Relaxed surfaces of Ba3Sn4Au4 (Immm)

Miller indices refer to the conventional cell with roughly a = 4.8 Å, b = 4.8 Å, c = 27.8 Å. A slab's termination, or an adsorbate's site, needn't be the most stable one. Unless it was free, the lattice is the bulk crystal's, which may come from another functional.

A (001) slab (8 Au, 6 Ba and 8 Sn atoms), relaxed in r2SCAN with the first 8 atoms held:
22
Lattice="6.9099 0 0 0.1361 6.9086 0 0 0 27.9761" pbc="T T F"
Sn 3.455 0 12.033
Sn 0.068 3.454 12.033
Au 1.762 1.727 13.294
Au 5.285 5.181 13.294
Ba 5.216 1.727 14.738
Ba 1.83 5.181 14.738
Sn 1.762 1.727 16.046
Sn 5.285 5.181 16.046
Au 1.76 1.726 8.579
Au 5.284 5.18 8.579
Sn 0.719 4.092 9.13
Sn 2.939 6.269 9.13
Ba 6.764 0.148 10.777
Ba 3.668 3.305 10.777
Au 6.767 0.145 17.405
Au 3.614 0.156 17.448
Au 3.666 3.308 17.405
Au 6.817 3.297 17.442
Sn 1.83 5.181 18.535
Sn 5.216 1.727 19.19
Ba 1.762 1.728 19.804
Ba 5.286 5.182 19.804

A (114) slab (16 Au, 12 Ba and 16 Sn atoms), relaxed in r2SCAN:
44
Lattice="6.9099 0 0 -3.3188 15.2715 0 0 0 26.8915" pbc="T T F"
Sn 5.041 4.674 7.88
Sn 3.41 9.178 8.213
Ba 1.607 6.117 8.273
Ba 0.077 10.531 8.839
Au 0.181 3.184 8.881
Au 1.913 13.922 8.868
Au 3.063 3.255 9.059
Au 5.03 7.162 9.143
Ba -1.679 15.261 9.091
Sn 3.614 11.801 9.214
Sn 5.091 1.315 9.545
Sn 0.001 7.695 11.12
Sn 1.484 3.203 11.301
Au -1.671 12.269 11.383
Ba 4.983 4.581 11.694
Au 3.518 1.378 11.85
Ba 3.395 8.966 11.947
Au 6.467 1.351 12.033
Ba 1.716 13.473 12.086
Au 1.499 5.765 12.334
Sn -0.115 10.283 12.48
Sn -1.717 14.766 12.619
Sn 4.831 1.713 14.272
Sn 3.23 6.196 14.412
Au 1.616 10.714 14.557
Ba 1.399 3.006 14.806
Ba -0.28 7.513 14.944
Au 3.558 15.128 14.858
Au -0.403 15.101 15.042
Ba -1.868 11.898 15.197
Au 4.786 4.21 15.509
Sn 1.631 13.276 15.59
Sn 3.114 8.784 15.772
Sn -1.976 15.164 17.347
Sn -0.5 4.678 17.677
Au -1.916 9.317 17.748
Ba 4.794 1.218 17.801
Au 0.052 13.224 17.833
Au 1.202 2.557 18.024
Au 2.934 13.295 18.01
Ba 3.038 5.948 18.052
Ba 1.508 10.362 18.618
Sn -0.296 7.301 18.678
Sn -1.926 11.805 19.012

A (101) slab (24 Au, 18 Ba and 24 Sn atoms), relaxed in r2SCAN:
66
Lattice="9.6754 0 0 -2.4188 13.8411 0 0 0 30.3648" pbc="T T F"
Ba 7.254 13.312 8.207
Ba 2.44 4.238 8.797
Ba 7.227 4.257 8.789
Au 4.852 6.734 8.947
Au -0.017 6.676 9.002
Sn 2.41 7.798 9.343
Sn 7.264 7.863 9.361
Au 7.254 10.564 10.046
Au 2.42 10.43 10.115
Sn 0.082 11.853 10.08
Sn 4.754 11.855 10.085
Sn 2.484 0.914 10.275
Sn 7.19 0.919 10.273
Au 0 2.143 10.458
Au 4.837 2.286 10.641
Sn -0.011 4.87 11.179
Sn 4.838 5.013 11.209
Au 2.377 6.234 11.768
Au 7.288 6.25 11.763
Ba 0.003 8.843 12.008
Ba 4.834 8.831 12.011
Ba 2.417 12.972 12.694
Ba 7.257 12.969 12.742
Ba 2.428 3.123 13.412
Ba 7.241 3.123 13.412
Au 0.007 5.824 13.778
Au 4.845 5.834 13.84
Sn 2.418 7.114 14.415
Sn 7.27 7.139 14.389
Sn 0 11.124 14.83
Sn 4.836 11.126 14.821
Au 2.419 9.84 14.858
Au 7.255 9.857 14.858
Sn 2.418 0.079 15.535
Sn 7.259 0.077 15.544
Au 4.839 1.346 15.507
Au -0.001 1.362 15.507
Sn 0.001 4.089 15.95
Sn 4.824 4.064 15.976
Au 7.249 5.369 16.525
Au 2.411 5.379 16.587
Ba -0.009 8.079 16.953
Ba 4.853 8.08 16.953
Ba 2.418 12.075 17.623
Ba 7.258 12.072 17.671
Ba 2.416 2.36 18.357
Ba 7.26 2.372 18.353
Au 0.041 4.969 18.597
Au 4.806 4.953 18.602
Sn 7.257 6.19 19.156
Sn 2.43 6.333 19.186
Au 7.258 8.917 19.724
Au 2.418 9.06 19.907
Sn -0.065 10.289 20.089
Sn 4.904 10.284 20.092
Au -0.001 0.773 20.25
Au 4.84 0.639 20.319
Sn -0.082 13.191 20.285
Sn 4.921 13.189 20.28
Sn 4.831 3.34 21.004
Sn 0.009 3.405 21.022
Au 2.436 4.527 21.363
Au 7.242 4.468 21.418
Ba 4.867 6.945 21.576
Ba -0.021 6.965 21.567
Ba 2.421 11.732 22.158

A (107) slab (16 Au, 12 Ba and 16 Sn atoms), relaxed in r2SCAN with the first 22 atoms held:
44
Lattice="4.8377 0 0 -2.4188 21.9932 0 0 0 26.59" pbc="T T F"
Au 0 0.305 10.955
Au 2.419 6.764 11.177
Sn 0 13.197 11.367
Sn 2.419 19.557 11.463
Ba 0 3.933 11.572
Ba 2.419 10.371 11.767
Ba 0 16.809 11.963
Sn 2.419 1.185 12.072
Sn 0 7.545 12.168
Au 2.419 13.978 12.357
Au 0 20.437 12.579
Au 2.419 18.424 14.011
Au 2.419 2.89 14.233
Sn 0 9.323 14.422
Sn 2.419 15.683 14.518
Ba 0 0.059 14.627
Ba 2.419 6.497 14.823
Ba 0 12.935 15.018
Sn 0 19.305 15.127
Sn 0 3.671 15.223
Au 2.419 10.104 15.413
Au 0 16.563 15.635
Au 0 4.247 8.359
Sn 0 17.139 8.415
Sn 0 1.428 8.48
Ba 0 8.002 8.595
Au 2.419 10.654 8.578
Au 2.419 2.653 8.664
Ba 2.419 14.431 8.692
Sn 2.419 5.431 8.769
Sn 0 11.706 8.822
Ba 0 20.762 8.942
Au 2.419 17.945 9.264
Au 0 20.916 17.326
Ba 2.419 18.099 17.648
Sn 0 5.162 17.768
Sn 2.419 11.437 17.821
Ba 2.419 2.437 17.898
Au 2.419 14.215 17.926
Au 2.419 6.214 18.012
Ba 0 8.866 17.995
Sn 0 15.44 18.11
Au 0 12.621 18.231
Sn 2.419 21.722 18.175

A (019) slab (40 Au, 30 Ba and 40 Sn atoms), relaxed in r2SCAN:
110
Lattice="9.8679 0 0 2.467 25.6789 0 0 0 27.2423" pbc="T T F"
Sn 2.568 17.7 8.113
Sn 7.487 17.692 8.055
Sn 0.933 0.53 8.237
Sn 4.021 0.461 8.185
Au 2.494 14.899 8.232
Au 7.437 14.914 8.233
Ba 4.993 20.408 8.302
Ba 2.519 3.662 8.382
Sn 5.838 5.739 8.36
Sn 9.043 5.735 8.364
Ba 9.881 20.297 8.36
Ba 7.452 2.682 8.626
Au 2.819 23.606 8.614
Sn 4.969 13.827 8.655
Sn 9.879 13.809 8.65
Au 9.95 16.613 8.719
Au 7.232 23.588 8.749
Au 5.021 16.621 8.773
Ba 7.426 11.158 8.876
Ba 2.491 11.274 8.856
Au 5.217 8.214 9.185
Au 9.655 8.211 9.19
Au 7.239 19.068 10.431
Au 4.82 1.671 10.531
Au 2.34 18.973 10.568
Sn 2.601 21.708 10.554
Ba 9.971 24.483 10.598
Au 0.163 1.65 10.654
Sn 7.598 21.773 10.778
Sn 4.95 4.428 10.895
Sn 9.914 4.419 10.902
Ba 4.953 24.378 10.983
Ba 2.496 7.176 11.066
Sn 4.881 10.014 11.171
Sn 9.958 10.016 11.175
Au 4.955 12.724 11.166
Au 9.852 12.728 11.176
Ba 7.435 7.12 11.392
Ba 2.413 15.406 11.357
Ba 7.37 15.404 11.362
Sn 4.825 18.052 11.359
Sn 9.722 18.124 11.369
Au 5.06 20.844 11.712
Au 10.084 20.913 11.782
Sn 5.088 0.289 12.943
Au 2.214 23.054 12.933
Sn 0.087 0.201 13.085
Ba 2.481 2.979 13.13
Ba 7.443 2.936 13.246
Au 7.351 23.174 13.215
Au 5.028 5.68 13.399
Au 9.903 5.699 13.385
Sn 4.897 8.452 13.606
Sn 9.961 8.462 13.619
Ba 2.467 11.223 13.595
Ba 7.401 11.223 13.595
Sn 4.842 13.983 13.572
Sn 9.905 13.993 13.584
Au 4.899 16.747 13.805
Au 9.775 16.765 13.792
Ba 7.359 19.509 13.944
Au 9.919 24.951 13.976
Ba 2.453 19.466 14.061
Sn 4.847 22.244 14.106
Sn 9.714 22.157 14.248
Au 5.187 25.07 14.257
Au 4.718 1.532 15.409
Au 9.742 1.602 15.479
Sn 5.08 4.322 15.822
Sn 9.977 4.393 15.832
Ba 2.521 7.04 15.833
Ba 7.432 7.041 15.829
Ba 7.367 15.325 15.799
Au 4.95 9.717 16.015
Au 9.848 9.722 16.025
Sn 4.844 12.429 16.016
Sn 9.921 12.431 16.02
Ba 2.438 15.27 16.125
Ba 2.448 23.746 16.208
Sn 4.888 18.026 16.288
Sn 9.852 18.017 16.296
Sn 7.204 0.673 16.412
Au 4.771 20.795 16.537
Sn 2.333 0.737 16.636
Au 2.594 3.472 16.623
Ba 7.299 23.641 16.593
Au 9.982 20.775 16.66
Au 7.563 3.377 16.759
Au 5.147 14.235 18.001
Au 9.585 14.232 18.006
Ba 2.443 11.171 18.335
Ba 7.376 11.287 18.315
Au 9.781 5.825 18.418
Au 10.037 24.536 18.442
Au 4.852 5.832 18.472
Sn 4.923 8.637 18.541
Sn 9.833 8.618 18.535
Ba 7.35 19.763 18.565
Au 4.582 24.518 18.577
Ba 4.921 2.148 18.831
Sn 5.759 16.711 18.827
Sn 8.964 16.706 18.831
Ba 2.415 18.783 18.809
Ba 9.809 2.037 18.889
Au 2.44 7.546 18.959
Au 7.365 7.532 18.958
Sn 4.001 21.915 18.954
Sn 10.781 21.984 19.006
Sn 2.367 4.745 19.078
Sn 7.315 4.753 19.136
